Relaxed point defects in LiMgCuSnS4 (I-4)

Each is one defect in a periodic cell, named by the atoms that it adds and removes. Nearby atoms may have rearranged, and its site needn't be the most stable one. Unless it was free, the lattice is the bulk crystal's, which may come from another functional.

S in place of one Li atom (Cu6Li5Mg6S25Sn6, charge -2, atomic moments summing to 0.7 μB), relaxed in r2SCAN:
48
Lattice="2.7554 -8.2661 -5.5979 2.7554 8.2661 -5.5979 8.2661 -2.7554 5.5979" pbc="T T T"
Cu 5.836 -2.996 -8.064
S 4.209 1.423 -7.127
S 7.034 -1.426 -6.935
S 4.289 -4.19 -6.825
Mg 5.509 -0.016 -5.668
Li 8.378 -2.801 -5.551
Mg 5.613 -5.637 -5.498
Mg 10.98 -0.047 -5.546
S 12.354 -2.963 -5.352
S 4.081 -1.335 -4.207
S 6.943 1.337 -4.217
S 4.107 4.124 -4.204
S 4.133 -6.932 -4.122
S 6.98 -4.145 -4.128
S 9.498 -1.285 -4.079
S 12.398 -4.795 -3.561
Sn 11.144 -2.772 -3
Cu 2.701 -0.006 -2.881
Sn 5.588 -8.236 -2.776
Cu 2.837 -5.504 -2.836
Cu 8.385 -5.467 -2.804
Sn 5.517 -2.726 -2.84
Cu 8.223 0.064 -2.751
Sn 5.506 2.714 -2.843
S 6.889 4.193 -1.572
S 9.418 -9.732 -1.488
S 4.107 -4.135 -1.456
S 9.653 -4.091 -1.468
S 1.383 -1.279 -1.494
S 4.091 1.276 -1.522
S 9.612 1.415 -1.461
S 7.006 -6.794 -1.437
S 6.883 -1.297 -1.437
Li 11.044 -5.502 -0.088
Mg 2.701 -2.695 -0.054
Li 11.017 -0.011 -0.101
Li 5.526 -5.495 -0.049
Mg 8.308 -2.706 -0.036
Li 5.509 0.062 -0.049
Mg 8.393 3.011 -0.028
S 6.76 1.603 1.189
S 4.171 -1.36 1.348
S 9.719 -6.924 1.4
S 6.865 -4.101 1.364
S 9.728 -1.357 1.366
Cu 5.451 -2.758 2.634
Sn 8.224 0.135 2.746
Sn 8.307 -5.478 2.758

S in place of one Li atom (Cu6Li5Mg6S25Sn6, charge -4, atomic moments summing to 0.7 μB), loosely relaxed in r2SCAN:
48
Lattice="2.7554 -8.2661 -5.5979 2.7554 8.2661 -5.5979 8.2661 -2.7554 5.5979" pbc="T T T"
Cu 5.734 -3.123 -8.087
S 4.234 1.452 -7.098
S 6.906 -1.469 -7.046
S 4.523 -4.271 -6.519
Mg 5.515 0.01 -5.698
Li 2.908 -2.825 -5.589
Li 8.328 -2.768 -5.608
Mg 11.066 -0.134 -5.529
Mg 6.063 -5.661 -5.372
S 12.369 -3.216 -5.426
S 6.995 1.332 -4.273
S 4.1 4.129 -4.275
S 4.053 -1.238 -4.208
S 4.302 -6.824 -4.124
S 9.522 -1.323 -4.145
S 7.065 -3.97 -3.94
S 12.085 -5.483 -3.63
Sn 11.166 -2.984 -3.016
Cu 2.541 0.142 -3.01
Sn 5.502 2.71 -2.942
Sn 10.928 -7.651 -2.769
Cu 2.881 -5.534 -2.793
Sn 5.489 -2.597 -2.819
Cu 8.257 0.021 -2.815
Sn 5.576 -8.256 -2.744
Cu 8.376 -5.451 -2.635
S 4.064 1.25 -1.691
S 6.834 4.274 -1.717
S 1.451 -1.288 -1.571
S 9.578 1.412 -1.527
S 7.046 -6.878 -1.379
S 4.142 -4.091 -1.441
S 6.913 -1.24 -1.399
S 9.615 -9.889 -1.303
S 9.656 -4.21 -1.236
Mg 8.178 2.962 -0.151
Li 5.586 -5.478 -0.07
Mg 2.717 -2.68 -0.057
Li 10.983 -0.013 -0.135
Li 5.434 0.079 -0.132
Mg 8.34 -2.659 0.027
S 6.25 1.89 0.951
S 9.746 -6.953 1.435
S 6.864 -4.068 1.385
S 4.191 -1.344 1.355
S 9.573 -1.135 1.374
Sn 8.307 -5.484 2.743
Cu 5.547 -2.618 2.7

S in place of one Cu atom (Cu5Li6Mg6S25Sn6, charge +1), relaxed in r2SCAN:
48
Lattice="2.7554 -8.2661 -5.5979 2.7554 8.2661 -5.5979 8.2661 -2.7554 5.5979" pbc="T T T"
S 5.212 2.126 -8.865
Cu 5.49 -2.84 -8.378
Sn 8.409 -0.155 -8.203
S 4.234 1.226 -7.256
S 4.148 -4.1 -6.978
S 6.847 -1.53 -7.004
Li 8.231 -2.842 -5.556
Li 2.825 -2.645 -5.602
Li 2.812 2.836 -5.63
Mg 5.504 -5.51 -5.544
Mg 5.682 -0.034 -5.508
S 4.153 -7.244 -4.189
S 12.425 -4.294 -4.182
S 9.567 -1.352 -4.203
S 4.12 -1.253 -4.152
S 6.992 1.45 -4.159
S 4.107 4.183 -4.164
S 6.888 -4.165 -4.085
Sn 10.859 -2.95 -2.964
Cu 8.216 -5.539 -2.756
Cu 2.769 0.076 -2.797
Cu 8.299 0.054 -2.845
Sn 5.512 2.786 -2.774
Sn 5.519 -2.663 -2.737
Cu 8.252 5.55 -2.719
S 6.976 -1.212 -1.454
S 9.678 1.341 -1.494
S 9.616 -9.651 -1.409
S 6.906 -6.825 -1.356
S 9.557 -4.199 -1.408
S 4.184 -4.029 -1.355
S 1.42 -1.232 -1.437
S 4.106 1.357 -1.407
S 6.929 4.187 -1.4
Li 10.882 5.392 -0.071
Li 5.535 -5.378 0.016
Mg 2.76 -2.68 0.006
Mg 8.259 -2.668 0.006
Li 5.527 0.027 0.008
Mg 8.238 2.646 -0.047
Mg 8.316 -8.224 0.071
S 9.575 -6.622 1.345
S 9.74 -1.339 1.41
S 6.798 -3.957 1.462
S 4.239 -1.399 1.47
S 6.812 1.408 1.481
Sn 8.22 -5.339 2.815
Sn 8.277 0.009 2.803

S in place of one Mg atom (Cu6Li6Mg5S25Sn6, charge +2), relaxed in r2SCAN:
48
Lattice="2.7554 -8.2661 -5.5979 2.7554 8.2661 -5.5979 8.2661 -2.7554 5.5979" pbc="T T T"
Cu 5.427 -2.813 -8.497
S 6.683 -1.322 -7.281
S 4.336 1.261 -7.247
S 4.111 -4.025 -7.051
S 5.506 -0.043 -6.131
Mg 5.508 -5.408 -5.637
Mg 11.017 -0.029 -5.6
Mg 5.516 5.49 -5.575
Li 2.741 -2.772 -5.542
Li 8.171 -2.684 -5.55
Li 2.825 2.663 -5.543
Li 8.245 2.748 -5.531
S 12.415 -4.214 -4.277
S 4.085 -6.815 -4.244
S 6.905 -4.111 -4.127
S 9.571 -1.326 -4.107
S 4.086 4.138 -4.143
S 3.931 -1.382 -4.011
S 7.04 1.394 -3.995
Sn 5.611 -8.116 -2.937
Sn 10.902 -2.941 -2.928
Cu 2.838 -5.463 -2.841
Cu 8.228 -5.502 -2.78
Sn 5.46 -2.737 -2.751
Sn 11.017 2.735 -2.791
Cu 2.723 -0.01 -2.717
Cu 8.229 0.022 -2.696
Sn 5.511 2.747 -2.749
Cu 8.272 5.488 -2.732
S 9.619 -9.683 -1.443
S 6.904 -6.81 -1.405
S 4.11 -4.226 -1.382
S 9.578 -4.225 -1.405
S 1.395 -1.361 -1.411
S 6.884 -1.342 -1.372
S 4.074 1.35 -1.391
S 9.675 1.265 -1.397
S 6.847 4.254 -1.389
Mg 8.191 2.695 -0.08
Li 5.476 -0.001 0.004
Mg 8.239 -2.76 0.052
S 6.782 1.418 1.436
S 9.675 -6.968 1.469
S 6.823 -4.121 1.49
S 4.199 -1.433 1.475
S 9.68 -1.407 1.472
Sn 8.235 0.029 2.783
Li 8.26 -2.741 5.554

S in place of one Mg atom (Cu6Li6Mg5S25Sn6, charge -2), relaxed in r2SCAN:
48
Lattice="2.7554 -8.2661 -5.5979 2.7554 8.2661 -5.5979 8.2661 -2.7554 5.5979" pbc="T T T"
Cu 5.64 -2.781 -8.4
Sn 8.244 -0.089 -8.399
S 4.176 1.885 -7.417
S 4.166 -4.063 -7.073
S 6.859 -1.405 -7.053
Mg 5.553 -5.468 -5.655
S 4.165 0.025 -5.665
Li 8.277 -2.68 -5.645
Li 8.228 2.646 -5.59
Mg 5.545 5.429 -5.607
Li 13.707 -2.755 -5.537
Mg 10.947 -0.03 -5.539
Li 2.914 2.526 -5.542
S 4.181 -6.889 -4.272
S 6.953 -4.116 -4.221
S 4.151 4.069 -4.157
S 12.462 -4.168 -4.07
S 9.626 -1.436 -4.098
S 6.998 1.221 -4.138
S 3.818 -1.387 -3.986
Cu 2.953 -5.341 -3.099
Cu 8.188 -5.526 -2.859
Sn 5.644 2.646 -2.858
Sn 5.564 -2.673 -2.849
Cu 8.378 0.017 -2.765
Sn 11.018 2.694 -2.768
Cu 8.246 5.468 -2.785
Sn 11.148 -2.74 -2.572
Cu 2.646 0.032 -2.578
S 6.91 -6.881 -1.485
S 4.192 -4.17 -1.501
S 9.48 -4.213 -1.506
S 9.565 -9.699 -1.415
S 6.97 -1.322 -1.404
S 4.147 1.338 -1.425
S 6.92 4.156 -1.409
S 1.337 -1.382 -1.333
S 9.66 1.309 -1.325
Li 11.049 -5.347 -0.151
Mg 8.259 -2.808 0.033
Li 5.515 -0.024 -0.016
Mg 8.289 2.792 0.057
S 9.683 -6.802 1.292
S 4.215 -1.447 1.396
S 6.817 1.395 1.424
S 6.825 -4.161 1.471
S 9.644 -1.429 1.515
Sn 8.217 0.004 2.829

S in place of one Mg atom (Cu6Li6Mg5S25Sn6, charge -4), relaxed in r2SCAN:
48
Lattice="2.7554 -8.2661 -5.5979 2.7554 8.2661 -5.5979 8.2661 -2.7554 5.5979" pbc="T T T"
Cu 5.71 -2.705 -8.506
Sn 8.307 -0.115 -8.431
S 4.112 2.131 -7.472
S 4.311 -4.046 -7.221
S 6.909 -1.412 -7.067
Li 2.908 -2.576 -5.907
Mg 5.509 -5.459 -5.652
S 4.184 0.202 -5.703
Li 8.288 -2.645 -5.594
Li 8.194 2.692 -5.58
Li 2.846 2.507 -5.443
S 4.211 -6.957 -4.282
S 6.922 -4.097 -4.214
S 4.209 4.064 -4.175
S 3.827 -1.279 -4.089
S 9.622 -1.317 -4.092
S 7.026 1.245 -4.065
S 9.456 -6.858 -4.018
S 12.426 -4.061 -4.027
Cu 3.004 -5.344 -3.204
Sn 5.512 -2.623 -2.872
Sn 10.901 2.236 -2.87
Sn 5.648 2.665 -2.801
Cu 8.269 5.386 -2.795
Cu 8.128 -5.446 -2.744
Cu 8.434 0.13 -2.643
Sn 11.144 -2.586 -2.54
Cu 2.578 -0.078 -2.542
S 4.177 -4.173 -1.572
S 9.503 -4.104 -1.487
S 9.56 -9.801 -1.45
S 6.886 -6.9 -1.434
S 1.278 -1.523 -1.366
S 6.935 -1.313 -1.434
S 4.12 1.326 -1.413
S 6.915 4.17 -1.34
S 9.433 1.142 -0.842
Mg 2.784 -2.818 -0.077
Mg 8.327 -8.298 0.026
Li 5.529 -0.011 0.004
Li 11.017 5.423 -0.02
Mg 8.167 -2.804 0.087
Mg 8.198 2.796 0.225
S 10.094 -6.973 0.837
S 6.743 -4.162 1.387
S 4.248 -1.496 1.387
S 9.598 -1.494 1.599
Sn 8.203 -0.002 2.882

S in place of one Mg atom (Cu6Li6Mg5S25Sn6, charge +1, atomic moments summing to 0.8 μB), relaxed in r2SCAN:
48
Lattice="2.7554 -8.2661 -5.5979 2.7554 8.2661 -5.5979 8.2661 -2.7554 5.5979" pbc="T T T"
Cu 5.413 -2.846 -8.545
S 6.676 -1.334 -7.36
S 4.311 1.3 -7.342
S 4.118 -4.023 -7.055
S 5.49 -0.025 -6.251
Mg 5.523 -5.395 -5.629
Li 8.128 -2.65 -5.567
Mg 11.005 -0.013 -5.599
Li 2.85 2.624 -5.55
Mg 5.512 5.474 -5.569
Li 2.783 -2.731 -5.53
Li 8.227 2.715 -5.497
S 4.1 -6.806 -4.258
S 12.388 -4.205 -4.287
S 4.096 4.098 -4.156
S 6.911 -4.099 -4.115
S 9.539 -1.311 -4.13
S 3.971 -1.38 -3.971
S 7.025 1.37 -3.959
Sn 5.607 -8.13 -2.936
Cu 2.844 -5.42 -2.883
Sn 10.883 -2.912 -2.936
Cu 8.231 -5.498 -2.781
Sn 11.018 2.734 -2.768
Sn 5.457 -2.741 -2.721
Cu 2.73 -0.016 -2.685
Cu 8.241 0.009 -2.657
Sn 5.532 2.737 -2.741
Cu 8.259 5.485 -2.731
S 9.608 -9.679 -1.438
S 6.895 -6.806 -1.408
S 4.11 -4.248 -1.366
S 9.593 -4.224 -1.402
S 1.38 -1.36 -1.377
S 9.7 1.254 -1.365
S 4.082 1.358 -1.372
S 6.829 4.266 -1.364
S 6.901 -1.361 -1.341
Mg 8.19 2.695 -0.085
Li 5.488 -0.004 0.008
Mg 8.252 -2.784 0.07
S 9.67 -6.923 1.439
S 6.789 1.412 1.441
S 6.82 -4.13 1.506
S 4.205 -1.438 1.46
S 9.689 -1.422 1.49
Sn 8.24 0.024 2.791
Li 8.245 -2.736 5.571

S in place of one Mg atom (Cu6Li6Mg5S25Sn6, charge -1, atomic moments summing to 0.7 μB), loosely relaxed in r2SCAN:
48
Lattice="2.7554 -8.2661 -5.5979 2.7554 8.2661 -5.5979 8.2661 -2.7554 5.5979" pbc="T T T"
Sn 8.208 -0.053 -8.361
Cu 5.583 -2.715 -8.341
S 3.997 1.706 -7.476
S 4.19 -4.082 -7.039
S 6.704 -1.263 -7.013
Li 8.087 -2.704 -5.72
S 4.334 0.765 -5.724
Mg 5.57 -5.489 -5.598
Li 2.902 -2.638 -5.602
Mg 5.537 5.453 -5.553
Li 8.256 2.616 -5.513
Li 2.819 2.696 -5.456
S 9.486 -1.341 -4.284
S 4.12 -6.873 -4.227
S 12.456 -4.239 -4.233
S 6.976 -4.169 -4.124
S 6.944 1.225 -4.119
S 4.099 4.159 -4.1
S 4.169 -1.439 -4.008
Cu 2.893 -5.382 -2.968
Sn 10.928 -2.814 -3.032
Cu 8.307 -5.535 -2.801
Cu 8.25 -0.028 -2.759
Sn 5.564 2.667 -2.841
Sn 11.035 2.711 -2.775
Cu 8.241 5.463 -2.77
Sn 5.534 -2.821 -2.703
Cu 2.828 -0.105 -2.735
S 6.912 -6.835 -1.482
S 9.678 -4.179 -1.478
S 9.601 -9.721 -1.426
S 1.413 -1.394 -1.393
S 4.137 1.311 -1.407
S 9.643 1.25 -1.421
S 6.876 4.161 -1.415
S 4.129 -4.295 -1.345
S 6.972 -1.398 -1.346
Mg 8.243 2.695 -0.052
Mg 8.237 -8.252 -0.049
Li 5.522 -0.042 0.016
Li 11.022 5.484 -0.014
Mg 8.328 -2.821 0.052
S 9.697 -6.856 1.339
S 6.862 1.361 1.448
S 6.845 -4.155 1.471
S 9.708 -1.471 1.532
S 4.186 -1.419 1.459
Sn 8.283 -0.024 2.838

S in place of one Sn atom (Cu6Li6Mg6S25Sn5, charge +1, atomic moments summing to 0.8 μB), loosely relaxed in r2SCAN:
48
Lattice="2.7554 -8.2661 -5.5979 2.7554 8.2661 -5.5979 8.2661 -2.7554 5.5979" pbc="T T T"
Cu 5.47 -2.686 -8.506
S 4.136 -4.102 -7.056
S 6.834 -1.362 -7.024
S 4.182 1.457 -7.042
Mg 5.556 -5.475 -5.652
Li 8.223 -2.791 -5.667
Li 2.768 -2.773 -5.593
Mg 5.476 0.036 -5.552
Mg 11.004 0.014 -5.587
Li 8.223 2.772 -5.533
S 3.845 4.39 -4.325
S 4.121 -6.839 -4.221
S 6.966 -4.182 -4.163
S 12.381 -4.089 -4.188
S 4.11 -1.38 -4.151
S 9.561 -1.376 -4.186
S 6.909 1.35 -3.901
Sn 5.505 -8.234 -2.812
Cu 2.789 -5.517 -2.814
Cu 8.258 -5.527 -2.752
Sn 5.526 -2.805 -2.79
Cu 8.287 -0.034 -2.794
Cu 2.874 0.074 -2.758
S 5.613 2.626 -2.775
Sn 10.985 -2.723 -2.748
Cu 8.18 5.417 -2.716
S 4.319 1.382 -1.569
S 6.86 3.976 -1.567
S 1.458 -1.233 -1.478
S 9.651 1.34 -1.472
S 9.552 -9.736 -1.438
S 6.87 -6.819 -1.402
S 4.092 -4.194 -1.424
S 9.621 -4.205 -1.422
S 6.933 -1.377 -1.424
Mg 8.281 -2.789 0.028
Mg 2.741 -2.711 -0.014
Li 5.575 -0.051 0.019
Li 0.007 0.017 -0.012
Li 11.006 0.001 -0.018
Mg 8.291 2.672 0.027
S 9.708 -6.921 1.435
S 9.704 -1.404 1.444
S 6.84 -4.12 1.458
S 4.18 -1.4 1.456
S 6.82 1.39 1.462
Sn 8.324 -5.484 2.79
Sn 8.237 -0.04 2.798

Li in place of one S atom (Cu6Li7Mg6S23Sn6, charge +3), loosely relaxed in r2SCAN:
48
Lattice="2.7554 -8.2661 -5.5979 2.7554 8.2661 -5.5979 8.2661 -2.7554 5.5979" pbc="T T T"
Cu 5.539 -2.908 -8.36
Cu 5.519 2.695 -8.399
S 4.117 -4.142 -7.011
S 7.011 -1.608 -7.048
S 4.134 1.408 -7.05
Mg 5.29 -0.362 -5.983
Mg 5.307 -5.647 -5.47
Li 8.362 -2.832 -5.474
S 4.008 4.182 -4.433
S 6.889 -4.244 -4.22
S 9.65 -1.404 -4.18
S 4.066 -1.263 -4.171
S 3.981 -7.05 -4.076
S 12.458 -4.259 -4.072
Li 7.985 2.632 -3.025
Sn 5.581 -8.365 -2.866
Sn 5.49 -2.753 -2.913
Cu 8.218 -5.537 -2.806
Sn 10.994 -2.825 -2.777
Cu 2.673 0.082 -2.834
Cu 8.612 -0.409 -2.478
Sn 4.659 3.518 -2.26
S 9.52 1.416 -1.567
S 6.907 4.148 -1.555
S 6.981 -6.998 -1.479
S 4.116 -4.201 -1.531
S 1.433 -1.299 -1.484
S 6.845 -1.305 -1.496
S 3.967 1.373 -1.47
S 9.642 -9.794 -1.445
S 9.53 -4.209 -1.438
Li 5.977 -5.174 -0.579
Mg 2.836 -2.724 -0.102
Li 10.887 -0.06 -0.102
Li 5.489 0.088 -0.075
Mg 8.355 -8.342 -0.002
Li 10.985 -5.483 -0.007
Mg 8.197 -2.722 -0.031
Li 10.986 5.376 0.004
Mg 8.219 2.732 0.093
S 4.263 -1.426 1.337
S 9.776 -6.972 1.413
S 6.811 -4.195 1.417
S 9.625 -1.392 1.383
S 6.779 1.38 1.441
Sn 8.406 -5.526 2.735
Cu 5.523 -2.728 2.748
Sn 8.198 -0.039 2.781

Li in place of one S atom (Cu6Li7Mg6S23Sn6, charge -1), relaxed in r2SCAN:
48
Lattice="2.7554 -8.2661 -5.5979 2.7554 8.2661 -5.5979 8.2661 -2.7554 5.5979" pbc="T T T"
Cu 5.283 -2.725 -8.526
Cu 5.512 2.586 -8.341
S 6.814 -1.495 -7.333
S 4.125 -4.096 -7.052
S 4.371 1.347 -6.775
Li 8.255 -2.497 -5.72
Mg 10.682 0.163 -5.687
Mg 5.587 -5.46 -5.65
Li 13.65 -2.755 -5.591
Mg 5.458 5.384 -5.598
Li 2.814 -2.814 -5.477
Mg 5.934 -0.084 -5.547
Li 2.777 2.607 -5.502
S 8.37 0.069 -4.711
S 4.077 -6.832 -4.29
S 7.043 -4.02 -4.265
S 3.939 4.173 -4.166
S 12.254 -3.966 -4.078
S 4.264 -1.292 -4.131
Li 8.145 1.909 -3.175
Sn 5.504 2.589 -3.068
Sn 5.504 -8.309 -3.007
Cu 8.462 -5.335 -2.97
Sn 5.594 -2.784 -2.773
Cu 2.799 -0.032 -2.784
Sn 11.094 2.617 -2.727
Cu 8.141 5.455 -2.733
Sn 10.798 -2.457 -2.627
Cu 8.813 -0.64 -2.598
S 6.995 -6.758 -1.879
S 4.131 -4.244 -1.478
S 9.42 -9.665 -1.386
S 1.412 -1.372 -1.448
S 7.053 -1.449 -1.363
S 4.091 1.325 -1.441
S 6.794 4.127 -1.424
S 9.671 -4.306 -1.297
S 9.602 1.264 -1.345
Li 5.615 -5.765 -0.271
Li 5.533 -0.015 -0.085
Mg 8.229 -2.99 0.106
Mg 8.239 2.874 0.073
S 4.216 -1.501 1.308
S 6.876 1.357 1.37
S 9.616 -7.119 1.455
S 6.719 -4.364 1.527
S 9.581 -1.526 1.525
Sn 8.183 -0.036 2.853

Li in place of one S atom (Cu6Li7Mg6S23Sn6, charge -3), relaxed in r2SCAN:
48
Lattice="2.7554 -8.2661 -5.5979 2.7554 8.2661 -5.5979 8.2661 -2.7554 5.5979" pbc="T T T"
Cu 5.398 -2.825 -8.515
Cu 5.415 2.49 -8.336
S 6.868 -1.521 -7.323
S 4.156 -4.108 -7.036
S 4.353 1.292 -6.738
Li 8.243 2.481 -5.898
Li 8.309 -2.447 -5.658
Mg 5.591 -5.439 -5.59
Li 13.735 -2.805 -5.567
Mg 10.682 0.112 -5.627
Li 2.755 2.677 -5.561
Li 2.749 -2.866 -5.498
Mg 5.943 -0.138 -5.542
Mg 5.578 5.324 -5.525
S 8.336 0.028 -4.704
S 4.08 -6.816 -4.255
S 7.051 -3.986 -4.224
S 12.386 -4.069 -4.059
S 4.254 -1.289 -4.109
S 4.048 4.069 -4.119
Sn 5.517 -8.292 -3.019
Sn 5.564 2.457 -3.001
Cu 8.46 -5.339 -2.918
Li 8.312 2.625 -2.905
Sn 10.877 -2.466 -2.77
Sn 5.579 -2.76 -2.711
Cu 2.789 -0.079 -2.655
Cu 8.15 5.418 -2.656
Cu 8.505 -0.086 -2.47
S 7.002 -6.773 -1.827
S 4.046 -4.277 -1.598
S 9.797 1.471 -1.458
S 9.44 -9.745 -1.354
S 9.662 -4.204 -1.307
S 7.052 -1.356 -1.337
S 4.111 1.327 -1.348
S 6.858 4.048 -1.34
S 1.573 -1.341 -1.151
Li 5.541 -0.021 0.01
Mg 8.394 2.771 0.092
Mg 8.144 -2.999 0.166
S 6.222 -4.071 1.153
S 9.716 -7.317 1.35
S 4.251 -1.488 1.408
S 6.93 1.356 1.434
S 9.606 -1.546 1.561
Sn 8.636 -5.247 2.484
Sn 8.201 -0.092 2.912

Li in place of one S atom (Cu6Li7Mg6S23Sn6, charge +2, atomic moments summing to 0.7 μB), relaxed in r2SCAN:
48
Lattice="2.7554 -8.2661 -5.5979 2.7554 8.2661 -5.5979 8.2661 -2.7554 5.5979" pbc="T T T"
Cu 5.518 -2.829 -8.403
Cu 5.517 2.695 -8.399
S 4.102 1.431 -7.062
S 4.136 -4.143 -7.028
S 6.995 -1.53 -7.046
Mg 5.254 -0.338 -5.989
Mg 5.373 -5.687 -5.533
Li 8.351 -2.851 -5.525
S 4.011 4.162 -4.394
S 6.888 -4.247 -4.199
S 9.605 -1.391 -4.209
S 4.054 -1.3 -4.19
S 4.002 -7.014 -4.097
S 12.453 -4.205 -4.1
Li 7.976 2.671 -2.987
Sn 5.58 -8.345 -2.866
Sn 5.481 -2.766 -2.907
Cu 8.241 -5.531 -2.81
Sn 10.978 -2.797 -2.811
Cu 2.67 0.05 -2.847
Cu 8.589 -0.418 -2.483
Sn 4.606 3.566 -2.107
S 9.51 1.386 -1.564
S 9.659 -9.78 -1.46
S 6.996 -6.976 -1.485
S 4.095 -4.194 -1.516
S 1.426 -1.328 -1.496
S 6.843 -1.332 -1.48
S 4.003 1.258 -1.471
S 6.998 4.167 -1.509
S 9.556 -4.201 -1.447
Li 5.93 -5.205 -0.553
Mg 2.789 -2.748 -0.053
Li 10.903 -0.027 -0.062
Li 5.483 0.059 -0.058
Mg 8.345 -8.353 -0.023
Li 10.995 -5.514 -0.028
Mg 8.209 -2.742 -0.026
Li 11.009 5.399 -0.016
Mg 8.233 2.76 0.079
S 9.763 -6.987 1.397
S 6.821 -4.215 1.406
S 4.254 -1.442 1.36
S 9.628 -1.403 1.379
S 6.799 1.385 1.425
Sn 8.394 -5.558 2.744
Cu 5.549 -2.737 2.756
Sn 8.222 -0.023 2.775

Li in place of one S atom (Cu6Li7Mg6S23Sn6, charge -2, atomic moments summing to 0.7 μB), relaxed in r2SCAN:
48
Lattice="2.7554 -8.2661 -5.5979 2.7554 8.2661 -5.5979 8.2661 -2.7554 5.5979" pbc="T T T"
Cu 5.365 -2.781 -8.5
Cu 5.498 2.561 -8.332
S 6.867 -1.518 -7.306
S 4.146 -4.097 -7.044
S 4.369 1.331 -6.766
Li 8.311 -2.467 -5.668
Mg 5.585 -5.441 -5.611
Li 13.712 -2.77 -5.584
Mg 10.702 0.116 -5.642
Mg 5.496 5.388 -5.569
Li 2.792 -2.799 -5.528
Mg 5.955 -0.095 -5.548
Li 2.778 2.624 -5.51
S 8.357 0.095 -4.697
S 4.106 -6.833 -4.253
S 7.041 -3.995 -4.236
S 3.991 4.132 -4.153
S 12.373 -4.036 -4.078
S 4.262 -1.284 -4.131
Sn 5.505 2.506 -3.066
Sn 5.537 -8.31 -2.99
Cu 8.451 -5.32 -2.923
Li 8.212 2.499 -2.862
Sn 10.882 -2.428 -2.775
Sn 5.561 -2.778 -2.742
Cu 2.822 -0.035 -2.735
Cu 8.186 5.418 -2.741
Cu 8.47 -0.224 -2.496
S 7.014 -6.769 -1.829
S 4.114 -4.269 -1.48
S 9.439 -9.718 -1.373
S 4.104 1.344 -1.389
S 6.861 4.062 -1.412
S 9.69 -4.194 -1.34
S 6.979 -1.394 -1.329
S 1.518 -1.298 -1.308
S 9.627 1.308 -1.3
Li 5.603 -5.786 -0.214
Li 5.51 0.001 -0.013
Mg 8.236 -2.921 0.091
Mg 8.297 2.821 0.141
S 9.755 -7.249 1.325
S 6.635 -4.218 1.379
S 4.247 -1.51 1.361
S 6.876 1.358 1.434
S 9.615 -1.514 1.547
Sn 8.466 -5.578 2.765
Sn 8.192 -0.062 2.89

Cu in place of one S atom (Cu7Li6Mg6S23Sn6, charge +3), loosely relaxed in r2SCAN:
48
Lattice="2.7554 -8.2661 -5.5979 2.7554 8.2661 -5.5979 8.2661 -2.7554 5.5979" pbc="T T T"
Cu 5.483 -2.772 -8.4
Cu 5.553 2.681 -8.402
S 6.955 -1.521 -7.081
S 4.144 -4.062 -7.037
S 4.135 1.447 -7.047
Mg 5.273 -0.324 -5.938
Mg 5.453 -5.506 -5.575
Li 2.792 8.226 -5.59
Li 8.155 -2.724 -5.441
S 9.622 -1.382 -4.181
S 3.998 4.234 -4.233
S 4.097 -6.929 -4.147
S 6.92 -4.21 -4.126
S 12.467 -4.168 -4.134
S 4.067 -1.315 -4.148
Sn 5.575 -8.31 -2.848
Cu 8.261 -5.536 -2.759
Sn 5.48 -2.779 -2.832
Sn 10.995 -2.786 -2.783
Cu 2.734 0.051 -2.813
Sn 5.379 2.83 -2.843
Cu 8.098 2.967 -2.704
Cu 8.537 -0.324 -2.528
S 9.475 1.467 -1.601
S 4.086 -4.21 -1.459
S 1.457 -1.301 -1.457
S 6.838 -1.288 -1.469
S 4.048 1.358 -1.49
S 9.695 -9.738 -1.425
S 6.965 -6.932 -1.439
S 9.574 -4.186 -1.416
S 6.86 4.294 -1.423
Li 5.697 -5.405 -0.29
Mg 8.335 -8.323 -0.013
Li 11.004 -5.503 -0.004
Mg 2.8 -2.738 -0.02
Mg 8.2 -2.709 -0.041
Li 10.928 -0.004 -0.032
Li 5.469 0.06 -0.031
Mg 8.183 2.801 0.137
S 9.788 -6.987 1.413
S 4.257 -1.427 1.397
S 9.647 -1.411 1.403
S 6.814 -4.194 1.458
S 6.79 1.382 1.456
Sn 8.462 -5.526 2.746
Cu 5.545 -2.684 2.846
Sn 8.263 0.003 2.792

Cu in place of one S atom (Cu7Li6Mg6S23Sn6, charge -1), relaxed in r2SCAN:
48
Lattice="2.7554 -8.2661 -5.5979 2.7554 8.2661 -5.5979 8.2661 -2.7554 5.5979" pbc="T T T"
Cu 5.532 -2.713 -8.478
S 4.237 -4.081 -7.117
S 4.068 1.531 -7.08
S 6.811 -1.348 -7.049
Mg 5.547 -5.571 -5.707
Li 8.164 -2.779 -5.664
Li 2.861 -2.695 -5.736
Mg 5.436 0.097 -5.683
S 9.56 -1.359 -4.252
S 4.135 -6.895 -4.183
S 6.891 -4.204 -4.163
S 12.35 -4.17 -4.177
S 4.123 -1.276 -4.217
S 4.079 4.238 -4.229
S 9.399 -6.892 -3.942
Sn 5.666 2.556 -3.23
Cu 2.736 -5.561 -2.906
Cu 2.858 0.175 -2.868
Sn 5.559 -8.286 -2.835
Sn 5.395 -2.836 -2.848
Sn 10.968 -2.735 -2.813
Cu 8.128 -5.475 -2.651
Cu 8.41 -0.471 -2.588
Cu 8.49 2.878 -2.574
Sn 11.417 2.387 -2.507
S 3.974 -4.212 -1.457
S 4.26 1.423 -1.534
S 6.799 4.186 -1.545
S 9.648 -9.763 -1.44
S 9.572 -4.138 -1.422
S 6.773 -1.48 -1.419
S 1.615 -1.098 -1.449
S 6.813 -6.861 -1.329
S 8.922 1.17 -1.218
Li 10.842 0.222 -0.08
Mg 8.354 -8.257 -0.029
Li 5.518 -5.364 -0.023
Mg 2.74 -2.623 -0.005
Li 0.056 -0.067 -0.027
Li 5.515 0.054 -0.04
Mg 8.198 -2.794 0.095
Mg 7.902 2.796 0.178
S 9.967 -6.98 1.126
S 9.677 -1.353 1.384
S 6.969 -4.313 1.508
S 4.277 -1.421 1.465
Cu 5.61 -2.823 2.79
Sn 8.262 -0.011 2.82
